Relaxed structures: Im-3m Ta(110) on Pnma GeS(100)

4 cells of Ta(110) on 2 of GeS(100), with [1-1-1] along [011]; the film is strained by +4.4% and −0.9% in the plane and −2.0% along its normal. The learned potential PET-MAD placed the film on the substrate, for up to three pairs of terminations. DFT then relaxed up to 6 Å on each side of the interface, with the rest of the substrate held and the rest of the film rigid, and the same atoms of each slab alone.

The strained slab of Im-3m Ta(110) alone (Ta20), relaxed in r2SCAN+rVV10:
20
Lattice="3.6021 4.4093 0 -3.6021 4.4093 0 0 0 22.4" pbc="T T F"
Ta -0.178 1.862 6.738
Ta 1.622 4.067 6.738
Ta -1.079 5.168 6.738
Ta 0.722 7.372 6.738
Ta -0.629 3.515 8.913
Ta -3.331 4.617 8.912
Ta 1.172 5.72 8.913
Ta -1.53 6.822 8.912
Ta -0.183 1.86 11.2
Ta 1.618 4.064 11.2
Ta -1.083 5.167 11.2
Ta 0.718 7.371 11.2
Ta -0.629 3.513 13.523
Ta -3.33 4.615 13.523
Ta 1.172 5.718 13.523
Ta -1.529 6.82 13.523
Ta -0.171 1.861 15.673
Ta 1.63 4.066 15.673
Ta -1.072 5.168 15.673
Ta 0.729 7.372 15.673
